Relaxed structures from a DFT study of interstitial H near the interface of amorphous HfO2 on amorphous Al2O3

They can include metastable forms and reference structures, such as a clean host or a free molecule. Learned potentials proposed many of the starting structures, and made any amorphous part.

A periodic cell (Al52HHf40O158, charge -1), relaxed in r2SCAN:
251
Lattice="11 0 0 0 11 0 0 0 23.3476" pbc="T T T"
Al 7.728 5.757 0.008
O 0.756 4.57 0.171
Hf 10.979 6.562 0.3
Hf 1.094 9.643 0.326
H 10.169 9.799 0.355
Hf 4.715 2.258 0.462
O 9.688 3.081 0.538
O 3.826 5.462 0.532
O 2.475 0.186 0.591
O 6.862 7.223 0.623
Hf 8.182 1.839 0.832
Hf 4.401 10.01 1.043
Hf 7.928 8.922 1.057
O 9.604 7.806 1.277
O 1.279 7.763 1.431
O 4.263 7.844 1.415
O 8.423 10.973 1.516
O 1.003 1.945 1.588
O 7.471 4.999 1.618
Hf 5.383 5.822 1.895
O 6.188 9.772 1.88
O 4.417 1.107 2.04
O 5.073 3.735 1.962
O 10.197 5.519 2.092
Hf 0.061 3.714 2.171
O 0.62 10.073 2.285
Hf 2.289 0.757 2.744
O 7.053 1.797 2.654
O 3.253 9.91 2.725
O 1.673 4.377 3.038
Hf 10.619 8.362 3.01
Hf 2.808 7.955 3.165
O 8.397 9.073 3.175
O 3.855 6.26 3.35
Hf 8.468 5.262 3.363
Hf 7.321 10.885 3.371
O 6.576 6.451 3.527
O 9.529 3.423 3.55
Hf 5.292 2.614 3.674
O 1.07 7.228 3.912
O 3.453 1.841 4.125
O 9.408 6.998 4.148
O 1.211 0.883 4.429
O 7.073 3.959 4.362
O 8.915 0.527 4.502
O 4.534 4.229 4.612
Hf 2.638 5.043 4.593
Hf 7.488 7.939 4.734
O 6.308 9.719 4.74
O 10.732 9.152 4.931
Hf 8.375 2.478 5.049
O 3.238 8.42 5.035
O 6.417 1.542 5.17
Hf 10.728 0.078 5.455
O 1.857 3.461 5.556
Hf 5.798 5.522 5.637
O 7.815 6.011 5.692
Hf 10.743 7.182 5.948
O 5.764 7.524 5.897
Hf 4.672 9.257 6.042
O 4.146 0.218 6.079
Hf 2.6 1.588 6.071
O 10.18 5.109 6.063
O 1.509 6.017 6.091
O 10.28 2.047 6.162
O 8.52 8.637 6.241
O 3.941 5.595 6.74
O 1.407 10.996 6.794
O 4.285 2.773 6.899
O 8.171 3.208 6.885
Hf 0.693 4.146 7.048
Hf 5.62 1.238 7.19
O 1.021 8.205 7.293
Hf 8.527 5.151 7.442
O 9.909 10.625 7.415
O 7.721 0.861 7.505
O 6.395 5.002 7.522
Hf 7.928 9.866 7.591
Hf 2.648 6.929 7.729
O 5.882 10.125 7.69
O 1.615 2.418 7.835
O 9.705 6.945 7.789
O 3.757 8.675 7.892
Hf 9.438 1.814 8.054
Hf 0.669 9.926 8.339
O 10.112 3.825 8.402
Hf 4.775 4.146 8.396
O 1.503 5.36 8.46
O 3.888 0.809 8.677
O 5.936 2.477 8.829
O 4.113 5.945 9.325
O 0.013 0.828 9.362
O 8.407 9.236 9.366
Hf 4.312 9.954 9.446
O 8.428 5.511 9.5
Hf 2.214 1.671 9.621
O 3.224 3.529 9.667
O 2.138 10.35 9.735
Hf 9.463 7.339 9.811
O 0.017 8.693 9.902
O 8.865 2.21 9.969
O 2.239 7.32 9.973
O 5.802 8.479 10.042
Hf 2.205 5.225 10.336
O 5.902 0.004 10.391
Hf 9.587 4.067 10.506
O 0.812 3.764 10.556
Hf 5.551 1.999 10.779
O 5.6 4.041 10.817
Hf 4.547 7.158 10.899
O 10.556 6.052 10.991
Hf 7.269 9.625 11.057
O 3.703 1.5 11.245
Hf 10.207 0.844 11.271
Hf 1.532 8.897 11.35
O 3.651 8.985 11.257
O 8.404 7.873 11.472
O 1.28 1.44 11.602
O 8.283 0.274 11.751
O 8.257 4.46 12.035
O 3.224 5.958 12.038
O 6.154 6.522 12.044
O 10.156 2.7 12.102
Al 6.52 4.774 12.06
O 10.981 10.114 12.1
Al 0.863 3.167 12.232
O 6.464 2.066 12.629
Al 2.742 1.207 12.731
Al 10.749 6.28 12.753
O 1.121 7.454 12.836
Al 7.516 7.348 12.959
O 6.867 9.107 12.995
O 0.639 4.774 13.096
O 2.123 10.456 13.227
Al 8.122 1.339 13.29
O 2.239 2.911 13.364
O 9.079 6.342 13.559
Al 2.738 6.616 13.647
O 4.241 0.648 13.653
O 9.817 0.729 13.69
O 6.579 4.585 13.849
Al 0.328 10.666 13.871
Al 8.369 4.546 13.966
O 3.543 8.199 14.009
Al 5.632 1.562 14.14
O 8.627 2.811 14.278
Al 3.579 10.024 14.27
O 7.021 0.49 14.501
O 4.364 5.863 14.5
Al 1.514 4.086 14.676
O 6.756 7.301 14.729
Al 6.837 9.728 14.66
O 0.86 1.2 14.889
Al 10.207 2.107 14.916
Al 4.904 7.532 15.024
Al 5.384 4.601 15.126
O 1.927 5.839 15.085
O 10.819 9.633 15.221
O 10.826 3.805 15.346
O 5.184 9.511 15.293
O 5.234 2.788 15.379
O 8.216 9.18 15.627
O 8.409 5.19 15.788
O 3.068 10.81 15.791
Al 8.198 7.293 15.88
Al 2.185 1.346 16.041
O 2.395 3.203 15.992
O 9.968 7.071 16.203
O 9.644 1.213 16.336
Al 10.222 5.165 16.439
Al 9.318 10.413 16.366
Al 0.041 8.447 16.512
O 4.325 7.358 16.686
Al 2.229 6.246 16.824
O 5.845 4.866 16.878
Al 4.341 10.304 17.015
Al 5.505 2.394 17.162
O 1.615 7.92 17.161
Al 7.634 4.647 17.341
O 5.299 0.722 17.372
O 7.248 2.832 17.401
O 0.679 5.52 17.383
O 7.36 7.138 17.478
Al 8.532 1.65 17.603
O 10.341 9.685 17.649
O 8.014 10.977 17.618
O 2.467 1.554 17.749
Al 2.518 3.39 17.792
Al 5.624 7.622 17.82
O 9.538 4.335 17.918
O 3.167 5.184 17.9
O 5.522 9.339 18.039
O 2.952 10.073 18.218
O 4.383 3.166 18.393
Al 4.88 4.971 18.443
Al 2.107 8.659 18.696
Al 6.867 10.263 18.705
O 1.131 3.569 18.947
Al 0.105 5.08 19.068
O 7.604 5.108 19.092
O 9.181 1.999 19.179
O 5.32 6.567 19.166
Al 2.661 0.524 19.256
Al 8.02 6.958 19.261
Al 10.684 10.364 19.267
O 0.831 0.65 19.522
O 9.753 6.845 19.455
O 7.66 8.846 19.464
Al 8.79 3.795 19.599
O 0.674 8.972 19.693
O 1.099 6.244 20.046
O 3.046 7.922 19.964
O 6.744 0.406 20.14
Al 0.96 2.321 20.183
O 2.719 2.022 20.285
O 5.335 4.416 20.259
Al 3.947 3.23 20.435
O 10.2 4.28 20.546
Al 10.973 7.553 20.479
O 9.471 10.685 20.471
Al 8.346 1.198 20.611
O 3.744 10.687 20.556
Al 2.673 6.337 20.838
O 7.834 2.966 20.869
Al 5.758 6.068 20.953
O 7.279 6.99 20.985
Al 3.942 8.939 21.137
O 2.975 4.574 21.174
Al 7.227 8.738 21.169
Al 5.285 0.297 21.269
O 5.051 2.232 21.436
O 5.63 9.378 21.45
Al 6.391 3.454 21.638
O 4.374 6.964 21.695
O 0.521 2.579 21.885
O 10.968 8.058 22.186
Al 9.7 10.531 22.264
O 8.652 0.99 22.384
Al 10.361 3.917 22.368
O 6.424 5.066 22.369
O 8.26 9.331 22.44
O 0.447 0.136 22.474
O 1.996 6.455 22.545
O 9.389 5.523 22.761
O 3.119 8.95 22.803
Al 2.512 4.604 22.954
O 5.163 0.35 23.054
Al 1.414 1.587 23.173
O 2.872 2.831 23.231
O 6.637 2.686 23.296
Al 3.491 7.16 23.291

A periodic cell (Al52HHf40O158, net moment 1 μB), relaxed in r2SCAN:
251
Lattice="11 0 0 0 11 0 0 0 23.3476" pbc="T T T"
O 0.76 4.599 0.103
Hf 10.989 6.619 0.228
O 2.403 0.319 0.299
Hf 1.247 9.633 0.275
Hf 4.749 2.315 0.441
O 9.687 3.091 0.518
O 3.887 5.512 0.522
O 6.856 7.206 0.65
Hf 8.198 1.815 0.808
Hf 4.429 10.103 1.008
O 9.659 7.983 1.168
Hf 7.865 8.917 1.15
O 1.272 7.84 1.42
O 4.306 7.908 1.399
O 8.577 10.916 1.438
O 1.014 2.023 1.625
O 7.522 4.994 1.608
Hf 5.417 5.786 1.924
H 10.373 10.601 1.916
O 4.328 1.089 1.951
O 5.1 3.721 1.973
O 6.149 9.856 1.951
O 10.308 5.717 2.088
O 0.205 10.114 2.114
Hf 0.09 3.838 2.151
O 2.825 9.923 2.302
O 7.105 1.781 2.587
Hf 2.334 0.901 2.748
O 1.707 4.375 3.038
Hf 10.669 8.099 3.003
Hf 2.905 7.956 3.081
O 8.268 9.002 3.197
Hf 8.431 5.239 3.379
O 3.938 6.251 3.351
O 9.593 3.483 3.506
O 6.618 6.444 3.548
Hf 7.283 10.929 3.511
Hf 5.389 2.54 3.688
O 1.27 7.136 3.858
O 3.501 1.835 4.128
O 9.434 6.929 4.168
O 7.139 3.943 4.343
O 1.258 0.864 4.402
O 9.018 0.591 4.481
O 4.554 4.181 4.646
Hf 2.65 5.103 4.635
O 3.457 8.818 4.72
Hf 7.539 7.916 4.815
O 10.813 9.114 4.78
Hf 8.497 2.514 5.081
O 6.569 1.593 5.225
O 6.71 9.828 5.258
Hf 10.783 0.018 5.415
O 1.926 3.463 5.574
Hf 5.727 5.539 5.636
O 7.771 6.012 5.761
O 5.78 7.586 5.851
O 10.05 4.992 6.039
Hf 10.579 7.131 6.043
O 4.251 0.292 6.1
Hf 2.657 1.602 6.122
O 1.342 5.957 6.095
Hf 4.716 9.304 6.118
O 10.339 2.072 6.198
O 8.782 8.449 6.279
O 3.819 5.933 6.416
O 1.447 10.975 6.776
O 4.357 2.813 7.042
O 8.124 3.134 6.951
Hf 0.627 4.081 7.002
Hf 5.703 1.26 7.216
O 0.954 8.194 7.251
O 9.919 10.583 7.332
Hf 7.899 9.814 7.422
O 6.274 4.988 7.515
Hf 8.448 5.064 7.478
O 7.762 0.793 7.568
Hf 2.542 6.903 7.689
O 1.613 2.384 7.839
O 3.689 8.681 7.821
O 5.859 10.144 7.809
O 9.746 6.758 7.858
Hf 9.464 1.76 8.084
Hf 0.653 9.918 8.323
O 10.086 3.792 8.424
O 1.52 5.267 8.414
O 3.863 0.793 8.699
Hf 4.9 4.022 8.659
O 6.027 2.345 8.966
O 8.322 9.151 9.233
O 4.111 5.898 9.286
O 10.985 0.769 9.354
Hf 4.279 9.923 9.432
O 8.348 5.458 9.525
Hf 2.215 1.647 9.627
O 3.184 3.502 9.7
O 2.113 10.317 9.73
Hf 9.422 7.307 9.806
O 2.187 7.283 9.911
O 10.968 8.677 9.869
O 8.887 2.167 9.993
O 5.772 8.435 10.019
Hf 2.165 5.203 10.304
Hf 9.568 4.044 10.516
O 5.81 10.919 10.495
O 0.767 3.766 10.564
O 5.593 3.981 10.805
Hf 5.578 1.874 10.897
Hf 4.528 7.117 10.869
O 10.512 6.038 10.991
Hf 7.262 9.581 10.996
O 3.607 8.923 11.231
Hf 10.184 0.836 11.284
O 3.692 1.501 11.268
Hf 1.496 8.865 11.316
O 8.376 7.854 11.451
O 1.263 1.435 11.597
O 8.244 0.253 11.738
O 8.233 4.427 12.05
O 3.193 5.942 12.009
O 6.131 6.482 12.021
O 10.143 2.689 12.127
Al 6.5 4.74 12.062
O 10.97 10.093 12.085
Al 0.847 3.164 12.235
Al 2.721 1.205 12.743
O 6.469 2.067 12.702
Al 10.718 6.27 12.751
O 1.094 7.439 12.816
Al 7.48 7.33 12.938
O 6.841 9.085 12.953
O 0.615 4.771 13.102
O 2.113 10.456 13.225
Al 8.114 1.306 13.314
O 2.225 2.913 13.364
O 9.044 6.341 13.554
Al 2.706 6.608 13.617
O 4.238 0.638 13.651
O 9.81 0.708 13.675
O 6.557 4.567 13.855
Al 0.326 10.65 13.856
Al 8.349 4.524 13.968
O 3.512 8.188 13.996
Al 5.625 1.526 14.195
O 8.616 2.789 14.296
Al 3.563 10.013 14.262
O 7.015 0.447 14.517
O 4.344 5.844 14.476
Al 6.818 9.676 14.631
Al 1.504 4.093 14.673
O 6.726 7.305 14.712
O 0.856 1.197 14.873
Al 10.21 2.105 14.902
Al 4.87 7.513 14.998
Al 5.354 4.584 15.122
O 1.917 5.845 15.075
O 10.812 9.625 15.204
O 5.16 9.49 15.281
O 5.216 2.769 15.405
O 10.822 3.801 15.354
O 8.213 9.158 15.597
O 8.406 5.189 15.78
Al 8.196 7.279 15.844
O 3.063 10.822 15.784
Al 2.17 1.353 16.036
O 2.391 3.207 15.986
O 9.966 7.065 16.192
O 9.65 1.201 16.317
Al 9.303 10.404 16.332
Al 10.238 5.179 16.434
Al 0.034 8.445 16.496
O 4.274 7.326 16.665
Al 2.269 6.273 16.806
O 5.828 4.878 16.867
Al 4.32 10.306 17.005
Al 5.5 2.382 17.179
O 1.611 7.938 17.15
Al 7.613 4.669 17.321
O 5.311 0.701 17.39
O 7.243 2.847 17.385
O 0.704 5.539 17.376
O 7.346 7.145 17.446
Al 8.52 1.652 17.556
O 10.326 9.69 17.627
O 7.996 10.98 17.579
O 2.442 1.565 17.751
Al 2.509 3.404 17.781
Al 5.601 7.605 17.777
O 9.564 4.379 17.929
O 3.165 5.184 17.905
O 5.484 9.316 18.013
O 2.936 10.099 18.216
O 4.378 3.16 18.398
Al 4.875 4.97 18.434
Al 6.814 10.287 18.646
Al 2.088 8.686 18.678
O 1.136 3.581 18.952
Al 0.123 5.093 19.05
O 9.169 2.029 19.128
O 7.602 5.135 19.068
O 5.31 6.575 19.143
Al 8.011 6.99 19.224
Al 10.656 10.387 19.233
Al 2.651 0.547 19.256
O 7.626 8.876 19.442
O 9.739 6.874 19.461
O 0.817 0.651 19.563
Al 8.801 3.828 19.563
O 0.657 9.003 19.675
O 3.031 7.951 19.949
O 6.683 0.46 20.059
O 1.082 6.26 20.071
Al 0.943 2.334 20.184
O 5.327 4.431 20.246
O 2.705 2.044 20.3
Al 3.932 3.258 20.431
O 9.393 10.727 20.39
Al 8.265 1.26 20.513
O 10.224 4.243 20.549
Al 10.966 7.588 20.46
O 3.752 10.713 20.539
O 7.808 3.013 20.806
Al 2.675 6.374 20.823
Al 5.771 6.08 20.914
O 7.286 7.002 20.96
Al 3.972 8.965 21.087
Al 5.288 0.335 21.243
O 2.973 4.617 21.173
Al 7.222 8.738 21.15
O 5.648 9.418 21.439
O 5.032 2.276 21.46
Al 6.393 3.485 21.627
O 4.403 7.004 21.655
O 0.481 2.468 21.91
Al 9.44 10.552 22.149
O 0.017 8.122 22.167
O 8.453 1.003 22.292
O 6.43 5.095 22.348
Al 10.355 3.915 22.358
O 8.259 9.275 22.468
O 2.046 6.519 22.565
O 9.399 5.555 22.751
O 3.175 8.99 22.769
O 10.99 10.862 22.819
O 5.229 0.388 23.033
Al 2.547 4.693 22.954
Al 1.464 1.769 23.238
O 6.666 2.74 23.29
O 2.895 2.949 23.266
Al 7.73 5.768 23.343
Al 3.59 7.201 23.264

A periodic cell (Al52HHf40O158, charge +1), relaxed in r2SCAN:
251
Lattice="11 0 0 0 11 0 0 0 23.3476" pbc="T T T"
Al 7.714 5.775 0.024
O 0.756 4.625 0.123
Hf 10.909 6.604 0.336
O 2.363 0.13 0.359
Hf 4.717 2.318 0.43
O 9.674 3.104 0.521
O 3.908 5.501 0.485
O 6.804 7.216 0.654
Hf 8.154 1.861 0.812
Hf 4.332 10.136 1.025
Hf 7.81 8.935 1.12
O 9.587 7.965 1.239
O 1.13 8.27 1.302
O 4.205 7.974 1.374
O 8.533 10.962 1.443
O 7.5 5.012 1.637
O 0.978 1.96 1.652
O 4.284 1.133 1.95
Hf 5.384 5.791 1.945
O 6.125 9.892 1.914
O 5.075 3.752 1.973
O 10.233 5.623 2.065
Hf 0.066 3.78 2.179
H 10.45 10.898 2.322
O 6.979 1.762 2.557
O 3.043 10.029 2.651
Hf 2.327 0.912 2.844
O 0.09 10.439 2.894
O 1.665 4.367 3.071
Hf 2.857 8.033 3.11
Hf 10.573 8.37 3.062
O 8.312 9.085 3.186
O 3.857 6.292 3.289
Hf 8.438 5.271 3.411
Hf 7.296 10.93 3.445
O 9.554 3.465 3.535
O 6.577 6.467 3.547
O 1.145 7.226 3.612
Hf 5.358 2.69 3.72
O 9.393 7.006 4.143
O 3.564 1.883 4.17
O 7.111 3.943 4.358
O 8.948 0.556 4.47
O 1.325 1.056 4.551
O 4.557 4.3 4.608
Hf 2.63 5.159 4.634
Hf 7.448 7.952 4.767
O 6.349 9.766 4.828
O 3.261 8.544 4.94
O 10.797 9.037 5.018
O 6.495 1.514 5.111
Hf 8.446 2.492 5.089
Hf 10.803 0.035 5.335
O 1.975 3.534 5.621
Hf 5.724 5.577 5.713
O 7.769 6.027 5.735
O 5.778 7.595 5.94
O 1.324 6.064 6.019
O 4.203 0.269 6.085
O 10.052 5.048 6.073
Hf 10.531 7.189 6.074
Hf 4.644 9.291 6.087
Hf 2.648 1.627 6.169
O 10.285 2.05 6.152
O 8.589 8.57 6.244
O 3.807 5.896 6.466
O 1.428 10.965 6.771
O 8.09 3.16 6.924
O 4.402 2.837 7.003
Hf 0.631 4.13 7.002
Hf 5.674 1.239 7.211
O 0.916 8.187 7.33
O 9.915 10.611 7.33
O 7.747 0.819 7.496
Hf 8.445 5.093 7.491
O 6.297 5.025 7.568
Hf 7.937 9.833 7.574
Hf 2.537 6.953 7.684
O 5.886 10.125 7.723
O 1.571 2.401 7.839
O 9.616 6.886 7.855
O 3.687 8.697 7.865
Hf 9.466 1.767 8.065
Hf 0.64 9.943 8.325
O 10.076 3.797 8.402
O 1.491 5.32 8.393
O 3.842 0.794 8.635
Hf 4.903 4.023 8.666
O 6.01 2.328 8.957
O 4.117 5.892 9.305
O 10.976 0.788 9.359
O 8.401 9.246 9.363
Hf 4.267 9.937 9.439
O 8.379 5.462 9.538
Hf 2.2 1.654 9.627
O 3.177 3.509 9.669
O 2.111 10.345 9.737
O 2.212 7.295 9.917
Hf 9.437 7.319 9.858
O 10.986 8.677 9.901
O 8.872 2.17 9.977
O 5.783 8.45 10.02
Hf 2.173 5.221 10.292
O 5.836 10.935 10.439
Hf 9.57 4.036 10.518
O 0.777 3.77 10.554
O 5.606 3.972 10.799
Hf 5.602 1.876 10.905
Hf 4.528 7.131 10.868
O 10.526 6.037 11.008
Hf 7.245 9.594 11.058
O 3.706 1.489 11.237
O 3.616 8.948 11.228
Hf 10.176 0.833 11.291
Hf 1.5 8.881 11.333
O 8.363 7.851 11.477
O 1.272 1.436 11.589
O 8.232 0.271 11.767
O 3.19 5.941 12.002
O 6.125 6.478 12.027
O 10.152 2.686 12.12
O 8.237 4.424 12.054
Al 6.501 4.736 12.068
O 10.969 10.103 12.1
Al 0.86 3.166 12.23
Al 2.734 1.2 12.728
O 6.473 2.072 12.718
Al 10.729 6.266 12.769
O 1.1 7.444 12.825
Al 7.471 7.317 12.958
O 6.828 9.082 12.99
O 0.626 4.766 13.105
O 2.119 10.451 13.224
Al 8.119 1.311 13.34
O 2.242 2.908 13.355
O 4.256 0.622 13.624
O 9.048 6.335 13.569
Al 2.71 6.604 13.615
O 9.815 0.712 13.69
O 6.559 4.557 13.862
Al 0.331 10.656 13.868
Al 8.353 4.52 13.977
O 3.533 8.184 13.984
Al 5.625 1.518 14.199
O 8.628 2.79 14.309
Al 3.575 10.01 14.257
O 7.017 0.448 14.538
O 4.346 5.827 14.471
Al 1.516 4.091 14.672
O 6.73 7.288 14.722
Al 6.825 9.68 14.665
O 0.871 1.199 14.869
Al 10.225 2.105 14.911
Al 4.875 7.494 14.992
Al 5.351 4.565 15.127
O 1.924 5.846 15.077
O 10.821 9.633 15.224
O 5.167 9.482 15.308
O 5.218 2.743 15.427
O 10.836 3.799 15.357
O 8.227 9.153 15.611
O 8.416 5.18 15.791
Al 8.211 7.267 15.837
O 3.095 10.842 15.777
Al 2.182 1.358 16.03
O 2.404 3.209 15.987
O 9.979 7.054 16.194
O 9.685 1.204 16.334
Al 9.32 10.405 16.349
Al 10.248 5.17 16.44
Al 0.036 8.438 16.502
O 4.26 7.309 16.655
Al 2.284 6.267 16.809
O 5.831 4.873 16.865
Al 4.326 10.288 17.006
Al 5.514 2.353 17.2
O 1.603 7.922 17.164
Al 7.612 4.66 17.322
O 5.346 0.664 17.447
O 7.252 2.84 17.399
O 0.722 5.515 17.379
O 7.346 7.143 17.43
Al 8.551 1.663 17.565
O 8.013 10.995 17.575
O 2.445 1.562 17.749
O 10.34 9.679 17.654
Al 2.511 3.401 17.784
Al 5.601 7.59 17.752
O 9.578 4.364 17.941
O 3.168 5.176 17.922
O 5.471 9.291 18.037
O 2.923 10.09 18.2
O 4.385 3.147 18.4
Al 4.88 4.958 18.431
Al 6.79 10.324 18.615
Al 2.081 8.682 18.677
O 1.145 3.561 18.975
Al 0.132 5.066 19.043
O 9.193 2.028 19.145
O 7.602 5.138 19.068
O 5.332 6.568 19.124
Al 2.669 0.544 19.242
Al 8.016 7.01 19.183
Al 10.652 10.383 19.259
O 9.745 6.853 19.387
O 7.676 8.917 19.395
O 0.839 0.625 19.593
Al 8.805 3.835 19.572
O 0.669 9 19.73
O 3.04 7.926 19.923
O 6.697 0.478 20.057
O 1.08 6.239 20.084
Al 0.955 2.314 20.21
O 5.308 4.437 20.249
O 2.715 2.028 20.309
Al 3.921 3.26 20.439
Al 10.937 7.542 20.413
Al 8.268 1.272 20.517
O 3.791 10.697 20.494
O 9.422 10.747 20.452
O 10.223 4.25 20.574
O 7.797 3.017 20.797
Al 2.674 6.366 20.834
Al 5.824 6.084 20.872
O 7.319 7.042 20.921
Al 4.084 8.931 20.974
Al 7.293 8.78 21.103
Al 5.299 0.342 21.241
O 2.949 4.611 21.214
O 5.715 9.436 21.396
O 5.029 2.282 21.461
Al 6.385 3.498 21.616
O 4.44 6.985 21.608
O 0.476 2.435 21.937
O 10.936 8.092 22.116
Al 9.438 10.618 22.217
O 8.431 1.044 22.314
O 6.477 5.117 22.308
Al 10.38 3.907 22.368
O 8.279 9.303 22.485
O 2.046 6.605 22.606
O 3.283 8.991 22.633
O 9.395 5.602 22.771
O 0.005 10.901 22.915
O 5.179 0.395 23.033
Al 2.532 4.65 22.984
Hf 1.303 9.415 23.064
Al 3.663 7.19 23.216
Al 1.375 1.591 23.279
O 6.635 2.782 23.292
O 2.838 2.877 23.294
